Relaxed structures from a DFT study of interstitial H in amorphous In-Ga-Zn oxide (In:Ga:Zn = 3:2:1)

They can include metastable forms and reference structures, such as a clean host or a free molecule. Learned potentials proposed many of the starting structures, and made any amorphous part.

A periodic cell (Ga24HIn36O102Zn12, charge -1), relaxed in r2SCAN:
175
Lattice="13.0886 0 0 0 13.0886 0 0 0 13.0886" pbc="T T T"
O 2.86 0.682 0.047
O 5.184 2.978 0.114
O 3.045 10.862 0.163
Ga 7.558 8.325 0.317
O 3.768 5.412 0.389
O 10.662 0.455 0.469
In 12.628 7.351 0.541
O 3.252 8.185 0.617
O 0.139 1.306 0.82
O 10.782 8.349 0.841
O 7.946 4.741 1.133
O 11.711 5.407 1.083
O 5.474 10.361 1.136
In 7.162 11.56 1.069
O 0.499 9.206 1.198
Ga 1.877 1.582 1.322
Ga 8.46 2.941 1.411
Zn 4.727 6.92 1.359
O 5.669 0.144 1.461
O 10.251 3.224 1.511
In 3.739 12.29 1.514
Zn 11.608 1.911 1.791
In 4.342 3.918 1.773
In 0.778 4.737 1.753
O 10.988 10.92 1.792
O 2.265 3.306 1.86
O 7.663 7.804 2.094
Zn 2.147 8.38 2.243
Zn 10.22 12.595 2.272
O 5.606 5.528 2.362
O 0.938 6.714 2.365
Ga 7.434 5.895 2.584
O 8.404 11.971 2.627
O 2.625 0.61 2.69
In 9.729 8.172 2.669
In 12.616 10.125 2.815
O 12.603 3.478 2.937
Zn 5.026 9.631 2.914
Zn 6.083 1.309 3.04
O 7.75 2.319 2.983
In 10.773 4.661 2.955
O 9.369 6.155 3.171
O 4.05 7.982 3.158
O 11.388 0.685 3.295
O 3.787 11.137 3.301
O 4.68 2.691 3.551
O 0.543 11.734 3.736
O 1.188 9.068 3.835
O 11.224 8.987 3.915
H 11.93 5.94 3.963
O 6.358 10.426 4.145
Ga 12.88 0.223 4.178
O 7.216 5.365 4.396
In 0.508 6.985 4.443
Ga 7.758 12.035 4.365
O 6.108 13.012 4.39
In 3.054 1.54 4.527
Ga 0.147 3.388 4.641
O 9.767 3.704 4.697
In 2.195 10.748 4.718
O 0.886 1.663 4.763
Ga 8.511 2.263 4.784
O 1.192 4.868 4.808
O 4.004 5.33 4.849
Ga 3.95 7.223 4.835
O 8.788 8.221 4.809
O 8.896 0.403 4.889
In 5.703 4.073 4.931
Ga 4.904 11.67 4.932
In 8.852 6.128 5.344
O 3.292 12.737 5.426
In 6.985 8.995 5.483
O 6.813 2.431 5.578
O 2.327 7.342 5.723
In 10.269 9.519 5.681
O 8.543 10.908 5.714
O 5.496 7.516 5.784
O 4.043 10.193 5.793
Ga 2.66 4.7 5.919
O 12.287 0.025 5.969
O 2.913 2.866 6.218
O 12.298 3.266 6.221
O 12.715 7.58 6.218
In 10.245 0.12 6.434
O 10.424 5.561 6.533
O 1.09 10.496 6.545
Zn 6.008 0.993 6.572
Ga 10.532 3.708 6.567
O 9.463 2.202 6.72
O 5.974 12.129 6.842
O 11.135 10.977 6.85
O 5.748 4.605 7.05
O 7.827 6.801 7.139
In 0.167 1.621 7.151
Ga 6.045 6.424 7.199
In 1.256 8.536 7.205
Ga 12.878 11.643 7.158
Ga 11.466 6.858 7.362
Zn 3.043 12.555 7.36
O 10.275 8.305 7.49
O 6.773 9.462 7.513
Zn 4.999 10.3 7.471
O 2.451 5.1 7.701
O 4.217 1.012 7.8
In 7.786 11.389 7.751
O 1.157 12.926 7.788
O 9.168 12.944 8.195
O 11.616 1.122 8.372
O 6.659 1.718 8.445
In 3.017 2.604 8.54
Zn 0.654 4.809 8.502
Ga 6.155 3.562 8.555
In 8.28 8.226 8.629
In 8.747 2.007 8.718
O 0.874 2.902 8.698
O 12.24 5.928 8.715
O 2.715 8.466 8.735
O 3.894 11.295 8.73
O 10.46 3.717 8.76
O 5.33 6.961 8.782
O 12.884 8.633 8.8
In 3.302 6.428 9.043
In 11.139 9.728 8.972
O 9.097 10.221 9.035
O 12.319 11.517 9.068
O 7.843 3.964 9.184
In 5.315 0.026 9.305
O 4.584 3.713 9.508
O 6.798 11.761 9.592
Ga 9.354 4.881 9.697
O 9.41 6.716 9.742
Ga 3.171 9.947 9.822
In 10.704 12.742 9.754
In 0.93 12.602 9.939
O 2.469 0.903 9.979
In 11.728 2.47 9.996
O 1.475 5.761 10.175
In 13.002 7.197 10.275
O 9.789 1.458 10.494
O 7.418 8.703 10.518
O 1.745 10.808 10.591
In 5.782 7.472 10.863
O 12.504 0.615 10.98
O 3.975 6.357 11.001
In 7.995 10.773 10.975
O 4.964 0.983 11.111
O 10.786 9.074 11.06
O 4.346 9.278 11.082
Ga 9.959 7.471 11.381
O 9.878 11.748 11.414
Ga 3.218 1.474 11.54
O 2.77 3.264 11.53
O 12.341 3.662 11.546
Zn 1.128 4.196 11.464
O 6.492 5.424 11.468
O 9.541 4.583 11.618
In 4.633 4.37 11.677
O 11.559 6.537 11.731
O 0.886 8.124 11.907
Zn 9.184 0.588 12.249
O 7.408 12.525 12.338
In 2.489 6.742 12.379
Ga 11.228 4.803 12.475
Ga 7.99 5.264 12.462
In 1.212 10.173 12.54
O 8.623 7.041 12.569
O 12.626 11.41 12.553
Ga 12.314 0.121 12.784
In 6.181 1.193 12.76
O 0.899 5.53 12.927
Ga 4.37 9.518 12.944
In 10.718 10.32 12.888
O 8.046 2.041 12.99
O 5.799 7.984 12.988
O 8.319 9.979 13.076

A periodic cell (Ga24HIn36O102Zn12, charge -1), relaxed in HSE06:
175
Lattice="13.0886 0 0 0 13.0886 0 0 0 13.0886" pbc="T T T"
O 2.846 0.692 0.058
O 5.189 2.989 0.096
O 3.032 10.851 0.208
Ga 7.553 8.341 0.318
O 3.775 5.416 0.38
O 10.647 0.438 0.487
In 12.635 7.359 0.53
O 3.254 8.178 0.627
O 10.787 8.34 0.829
O 0.126 1.272 0.865
In 7.148 11.564 1.03
O 7.974 4.776 1.131
O 11.71 5.426 1.091
O 5.492 10.342 1.137
O 0.495 9.19 1.196
Ga 1.862 1.588 1.33
O 5.644 0.14 1.422
Ga 8.456 2.968 1.386
Zn 4.735 6.918 1.358
In 3.719 12.307 1.521
O 10.245 3.218 1.551
In 4.339 3.919 1.749
Zn 11.598 1.892 1.834
O 2.256 3.321 1.826
In 0.774 4.747 1.762
O 11.012 10.897 1.777
O 7.689 7.8 2.086
Zn 2.144 8.375 2.247
O 5.616 5.517 2.347
Zn 10.222 12.56 2.266
O 0.946 6.7 2.404
Ga 7.436 5.896 2.591
In 9.743 8.168 2.648
O 8.394 11.929 2.583
O 2.622 0.627 2.7
In 12.624 10.118 2.822
O 7.663 2.394 2.929
O 12.614 3.483 2.946
In 10.78 4.678 2.949
Zn 5.048 9.672 2.933
Zn 6.038 1.318 3.004
O 9.38 6.176 3.21
O 4.084 8.006 3.168
O 11.402 0.637 3.315
O 3.803 11.162 3.311
O 4.656 2.71 3.527
O 1.19 9.084 3.827
O 0.529 11.713 3.805
O 11.195 8.995 3.9
H 11.938 5.905 3.985
Ga 12.865 0.198 4.246
O 6.423 10.427 4.195
Ga 7.757 12.046 4.317
O 6.106 13.005 4.33
O 7.211 5.379 4.405
In 3.055 1.535 4.537
In 0.533 6.966 4.464
Ga 0.163 3.364 4.646
O 9.738 3.679 4.633
O 8.858 0.489 4.73
Ga 8.441 2.301 4.69
In 2.218 10.733 4.727
O 0.883 1.634 4.819
O 1.2 4.84 4.846
O 3.997 5.346 4.835
Ga 3.927 7.227 4.826
O 8.749 8.269 4.835
In 5.679 4.085 4.919
Ga 4.92 11.699 4.946
In 8.827 6.175 5.357
O 3.313 12.747 5.442
In 6.901 8.911 5.473
O 6.785 2.445 5.551
O 2.311 7.404 5.691
In 10.272 9.496 5.684
O 8.774 11.153 5.714
O 5.446 7.484 5.822
O 4.09 10.205 5.779
Ga 2.69 4.682 5.927
O 12.184 13.082 6.024
O 3.055 2.878 6.192
O 12.265 3.233 6.189
O 12.715 7.543 6.221
In 10.11 0.035 6.28
Ga 10.499 3.67 6.422
O 10.379 5.515 6.522
Zn 6.024 1.01 6.592
O 1.159 10.51 6.577
O 9.476 2.176 6.705
O 6.035 12.138 6.798
O 11.267 10.776 6.906
O 5.753 4.587 7.055
O 7.789 6.82 7.134
In 0.082 1.617 7.207
Ga 6.022 6.395 7.231
In 1.235 8.541 7.207
Ga 12.899 11.626 7.181
Ga 11.454 6.803 7.344
Zn 3.026 12.545 7.378
O 10.258 8.239 7.477
O 6.83 9.499 7.452
Zn 5.04 10.345 7.464
O 2.46 5.224 7.656
In 7.828 11.398 7.735
O 4.247 0.967 7.83
O 1.137 12.937 7.788
O 9.231 12.94 8.145
O 6.698 1.706 8.439
O 11.665 1.175 8.528
In 3.059 2.551 8.525
Zn 0.692 4.813 8.474
O 1.007 2.926 8.555
Ga 6.161 3.539 8.558
In 8.29 8.226 8.617
In 8.791 2.026 8.694
O 12.255 5.912 8.698
O 2.694 8.493 8.741
O 3.925 11.292 8.739
O 5.315 6.969 8.796
O 12.894 8.618 8.812
O 10.423 3.687 8.869
In 11.157 9.712 8.928
O 9.116 10.208 9.007
In 3.283 6.479 9.051
O 12.32 11.528 9.091
O 7.824 3.959 9.202
In 5.351 0.021 9.329
O 4.592 3.66 9.509
O 6.836 11.764 9.565
Ga 9.323 4.875 9.729
In 10.703 12.732 9.743
O 9.38 6.707 9.753
Ga 3.162 9.968 9.829
O 2.441 0.91 9.995
In 0.897 12.63 9.954
In 11.615 2.46 10.146
O 1.469 5.756 10.175
In 13.006 7.181 10.266
O 9.732 1.407 10.505
O 7.383 8.72 10.468
O 1.757 10.852 10.611
In 5.773 7.48 10.868
O 12.493 0.607 11.048
O 3.962 6.362 10.997
O 10.775 9.077 11.041
In 8.013 10.76 10.95
O 4.949 0.956 11.121
O 4.322 9.285 11.101
Ga 9.961 7.478 11.366
O 9.878 11.728 11.402
Ga 3.207 1.474 11.546
Zn 1.137 4.213 11.482
O 6.477 5.441 11.479
O 2.774 3.265 11.551
O 12.343 3.67 11.604
In 4.625 4.375 11.667
O 9.534 4.606 11.655
O 11.562 6.548 11.722
O 0.892 8.124 11.898
Zn 9.167 0.559 12.261
O 7.392 12.525 12.315
In 2.496 6.753 12.385
Ga 11.226 4.835 12.486
Ga 7.978 5.305 12.466
O 8.611 7.073 12.545
In 1.213 10.169 12.539
O 12.628 11.386 12.581
In 6.177 1.203 12.748
Ga 12.306 0.092 12.828
O 0.903 5.56 12.949
In 10.727 10.308 12.873
O 8.037 2.031 12.997
O 5.801 7.987 12.982
Ga 4.361 9.519 12.96
O 8.305 9.984 13.05

A periodic cell (Ga24HIn36O102Zn12, charge -1), relaxed in r2SCAN:
175
Lattice="13.0886 0 0 0 13.0886 0 0 0 13.0886" pbc="T T T"
O 2.855 0.642 0.091
O 8.303 9.925 0.065
O 3.016 10.79 0.207
O 3.708 5.33 0.292
Ga 7.574 8.258 0.383
O 10.617 0.401 0.491
In 12.566 7.31 0.542
O 3.198 8.106 0.557
O 0.109 1.214 0.844
O 10.749 8.341 0.871
O 11.65 5.417 1.144
O 5.447 10.356 1.143
In 7.171 11.52 1.115
O 8.019 4.713 1.208
O 0.469 9.143 1.235
Ga 8.47 2.854 1.341
O 10.285 3.178 1.278
Zn 4.63 6.867 1.289
O 5.696 0.099 1.443
Ga 1.831 1.504 1.361
In 3.767 12.241 1.502
In 4.276 3.825 1.646
Zn 11.584 1.846 1.764
O 2.189 3.253 1.826
In 0.712 4.706 1.765
O 11.047 10.94 1.794
O 7.772 7.606 2.13
Zn 2.127 8.355 2.204
O 5.478 5.476 2.286
Zn 10.234 12.572 2.341
Ga 7.237 5.825 2.545
O 0.854 6.658 2.493
O 2.647 0.529 2.674
In 9.812 8.154 2.746
O 8.422 11.942 2.667
O 7.909 2.157 2.92
In 10.599 4.495 2.863
Zn 5.001 9.64 2.927
In 12.653 10.15 2.854
Zn 6.169 1.268 3.001
O 12.51 3.625 3.06
O 4.03 7.999 3.131
O 11.414 0.703 3.314
O 4.801 2.646 3.299
O 3.785 11.153 3.324
O 10.008 6.269 3.551
O 1.267 9.088 3.83
O 0.556 11.764 3.768
O 11.262 9.076 3.975
O 6.346 10.453 4.115
Ga 12.941 0.291 4.201
O 7.303 5.26 4.293
In 3.137 1.535 4.416
Ga 7.773 12.053 4.4
O 6.117 13.022 4.433
O 0.989 1.757 4.542
In 0.794 7.052 4.545
Ga 0.154 3.395 4.722
O 9.827 3.594 4.653
Ga 8.541 2.217 4.782
O 4.032 5.481 4.824
O 8.78 8.275 4.788
In 2.197 10.785 4.762
In 5.584 4.005 4.903
O 1.213 4.881 4.927
Ga 4.017 7.334 4.855
Ga 4.882 11.688 4.913
O 8.943 0.368 4.95
In 8.85 6.174 5.334
O 6.824 2.425 5.48
In 7.012 9.089 5.503
O 3.293 12.761 5.465
O 3.665 3.022 5.737
O 5.599 7.553 5.742
In 10.25 9.588 5.698
O 2.449 7.455 5.846
O 4.072 10.195 5.785
O 8.459 10.878 5.752
Ga 2.791 4.644 5.891
O 12.425 0.163 6.005
O 12.796 7.474 6.224
O 12.338 3.255 6.32
In 10.346 0.207 6.495
Zn 5.998 1.054 6.549
O 10.413 5.531 6.534
O 1.002 10.447 6.508
Ga 10.556 3.692 6.581
O 9.441 2.235 6.738
O 11.096 11.155 6.722
O 5.83 4.646 6.993
O 5.942 12.22 6.969
H 1.943 2.236 7.148
O 7.87 6.834 7.132
Ga 12.856 11.661 7.15
Ga 6.085 6.453 7.175
Ga 11.463 6.838 7.329
In 1.253 8.559 7.299
In 0.248 1.644 7.394
Zn 2.989 12.676 7.417
O 10.332 8.335 7.47
Zn 4.982 10.328 7.481
O 6.755 9.493 7.553
O 2.441 4.915 7.702
In 7.784 11.422 7.789
O 1.114 12.777 7.932
O 4.104 1.105 7.951
O 9.145 12.973 8.2
O 11.578 1.088 8.38
O 6.636 1.751 8.395
Ga 6.131 3.585 8.498
Zn 0.611 4.798 8.484
In 8.27 8.241 8.639
In 8.723 2.024 8.742
O 12.204 5.924 8.711
O 3.867 11.273 8.747
O 10.427 3.69 8.815
O 5.346 6.947 8.762
O 2.735 8.405 8.781
In 2.864 2.586 8.935
O 12.884 8.605 8.85
In 3.329 6.334 8.995
O 9.104 10.206 9.042
In 11.125 9.661 9.071
O 12.219 11.447 9.072
O 0.593 3.005 9.192
O 7.797 3.972 9.217
In 5.32 13.078 9.236
O 4.583 3.813 9.469
O 6.824 11.771 9.645
Ga 9.321 4.867 9.715
O 9.393 6.707 9.74
Ga 3.198 9.905 9.839
In 10.647 12.716 9.761
In 0.837 12.441 10.033
O 2.322 0.788 10.113
In 11.708 2.457 10.065
O 1.48 5.756 10.199
In 12.952 7.133 10.297
O 9.747 1.429 10.517
O 7.424 8.682 10.544
O 1.73 10.675 10.624
In 5.777 7.468 10.876
O 12.414 0.532 10.997
O 3.979 6.361 10.964
In 7.976 10.738 11.017
O 4.925 0.892 11.077
O 10.779 9.007 11.111
O 4.395 9.275 11.104
O 2.749 3.188 11.29
Zn 1.028 4.095 11.404
Ga 9.941 7.405 11.397
O 9.864 11.683 11.437
O 6.47 5.431 11.536
Ga 3.207 1.384 11.587
In 4.626 4.349 11.596
O 9.492 4.554 11.641
O 12.269 3.537 11.741
O 11.517 6.445 11.758
O 0.804 8.06 11.943
Zn 9.162 0.554 12.25
In 2.42 6.658 12.285
O 7.425 12.478 12.376
Ga 7.972 5.23 12.497
O 12.627 11.351 12.525
Ga 11.151 4.707 12.574
O 8.611 6.998 12.589
In 1.194 10.089 12.573
In 6.156 1.121 12.71
Ga 12.262 0.05 12.794
O 7.988 2.05 12.904
O 0.853 5.462 12.939
In 10.702 10.288 12.923
O 5.804 7.957 13.044
Ga 4.36 9.471 12.963
O 5.101 2.896 13.066

A periodic cell (Ga24HIn36O102Zn12, charge -1), relaxed in HSE06:
175
Lattice="13.0886 0 0 0 13.0886 0 0 0 13.0886" pbc="T T T"
O 2.863 0.641 0.116
O 8.286 9.928 0.066
O 3 10.776 0.229
O 3.711 5.32 0.285
Ga 7.566 8.265 0.388
O 10.616 0.394 0.481
In 12.562 7.319 0.524
O 3.196 8.095 0.56
O 0.112 1.188 0.85
O 10.754 8.343 0.881
O 11.655 5.436 1.123
O 5.443 10.352 1.14
In 7.159 11.519 1.112
O 8.015 4.715 1.218
O 0.459 9.131 1.234
Ga 8.477 2.86 1.324
O 10.287 3.18 1.296
Zn 4.633 6.855 1.279
O 5.683 0.089 1.437
Ga 1.829 1.502 1.374
In 3.754 12.243 1.498
In 4.286 3.817 1.635
Zn 11.573 1.825 1.75
O 2.195 3.258 1.803
In 0.741 4.723 1.761
O 11.072 10.944 1.767
O 7.778 7.598 2.127
Zn 2.12 8.346 2.206
O 5.481 5.467 2.281
Zn 10.229 12.552 2.326
O 0.872 6.649 2.517
Ga 7.235 5.822 2.555
O 2.669 0.54 2.678
In 9.811 8.136 2.745
O 8.408 11.924 2.665
In 10.629 4.525 2.83
O 7.907 2.122 2.879
Zn 4.992 9.643 2.924
In 12.645 10.141 2.852
Zn 6.151 1.261 2.997
O 12.534 3.679 3.057
O 4.032 7.998 3.144
O 11.411 0.686 3.304
O 4.804 2.658 3.299
O 3.763 11.155 3.317
O 9.978 6.258 3.553
O 1.252 9.092 3.827
O 0.542 11.754 3.78
O 11.217 9.109 3.96
O 6.332 10.453 4.124
Ga 12.932 0.286 4.201
O 7.307 5.265 4.303
In 3.132 1.536 4.425
Ga 7.77 12.032 4.396
O 0.99 1.753 4.489
O 6.117 13.013 4.453
O 9.859 3.535 4.571
In 0.832 7.045 4.556
Ga 8.55 2.192 4.706
Ga 0.196 3.399 4.7
O 8.762 8.287 4.796
In 2.18 10.775 4.767
In 5.588 4.003 4.916
O 1.249 4.878 4.937
O 4.058 5.489 4.87
Ga 4.03 7.337 4.865
Ga 4.847 11.696 4.871
O 8.929 0.359 4.957
In 8.822 6.217 5.343
O 6.862 2.443 5.436
In 7.003 9.105 5.516
O 3.294 12.775 5.468
O 3.673 3.02 5.727
In 10.237 9.596 5.701
O 2.458 7.5 5.838
O 5.605 7.566 5.759
O 4.068 10.233 5.785
O 8.447 10.877 5.757
Ga 2.813 4.638 5.915
O 12.424 0.192 6.007
O 12.812 7.451 6.215
O 12.35 3.257 6.277
Ga 10.564 3.679 6.395
In 10.346 0.212 6.487
Zn 6.157 1.028 6.505
O 10.396 5.511 6.493
O 0.988 10.445 6.509
O 9.479 2.247 6.729
O 11.098 11.183 6.66
O 5.85 4.641 7.003
O 5.977 12.263 7.045
H 1.919 2.249 7.137
O 7.862 6.848 7.149
Ga 12.845 11.67 7.14
Ga 6.08 6.451 7.186
Ga 11.461 6.814 7.298
In 1.236 8.564 7.3
In 0.239 1.654 7.404
Zn 2.988 12.695 7.434
O 10.355 8.327 7.45
Zn 4.991 10.368 7.476
O 6.759 9.512 7.553
O 2.447 4.972 7.702
In 7.804 11.421 7.812
O 1.098 12.773 7.938
O 4.051 1.111 8.05
O 9.161 12.979 8.186
O 11.594 1.094 8.399
O 6.668 1.759 8.364
Ga 6.128 3.575 8.508
Zn 0.623 4.8 8.484
In 8.764 2.062 8.733
O 12.218 5.938 8.688
In 8.256 8.243 8.651
O 5.333 6.944 8.768
O 2.711 8.414 8.781
O 3.871 11.268 8.757
O 10.413 3.674 8.921
O 12.888 8.61 8.865
In 2.841 2.557 9.012
In 3.316 6.367 9.003
O 9.114 10.179 9.028
In 11.125 9.638 9.084
O 12.186 11.436 9.05
In 5.361 0.008 9.22
O 0.61 3.014 9.202
O 7.783 3.969 9.241
O 4.588 3.781 9.49
O 6.851 11.782 9.664
Ga 9.302 4.861 9.755
O 9.369 6.704 9.751
Ga 3.189 9.913 9.842
In 10.638 12.714 9.757
In 0.81 12.422 10.026
In 11.708 2.445 10.085
O 2.255 0.781 10.179
O 1.476 5.762 10.208
In 12.96 7.129 10.288
O 9.737 1.402 10.51
O 7.395 8.694 10.534
O 1.722 10.678 10.633
In 5.764 7.469 10.884
O 12.395 0.507 10.999
O 3.971 6.357 10.964
In 7.973 10.735 11.028
O 4.923 0.856 11.088
O 10.767 9.002 11.115
O 4.37 9.265 11.114
O 2.759 3.166 11.303
Zn 1.038 4.092 11.408
Ga 9.936 7.399 11.394
O 9.861 11.657 11.423
Ga 3.211 1.354 11.604
In 4.629 4.345 11.593
O 6.459 5.446 11.56
O 12.275 3.535 11.748
O 9.485 4.583 11.679
O 11.523 6.454 11.739
O 0.805 8.055 11.942
Zn 9.155 0.556 12.242
In 2.423 6.658 12.288
O 7.428 12.478 12.394
Ga 7.962 5.254 12.518
O 12.627 11.335 12.523
Ga 11.166 4.724 12.556
O 8.605 7.017 12.59
In 1.189 10.082 12.575
In 6.155 1.116 12.709
Ga 12.261 0.031 12.795
O 7.977 2.047 12.902
O 0.862 5.472 12.945
In 10.704 10.282 12.915
O 5.802 7.961 13.046
Ga 4.347 9.467 12.968
O 5.108 2.894 13.059
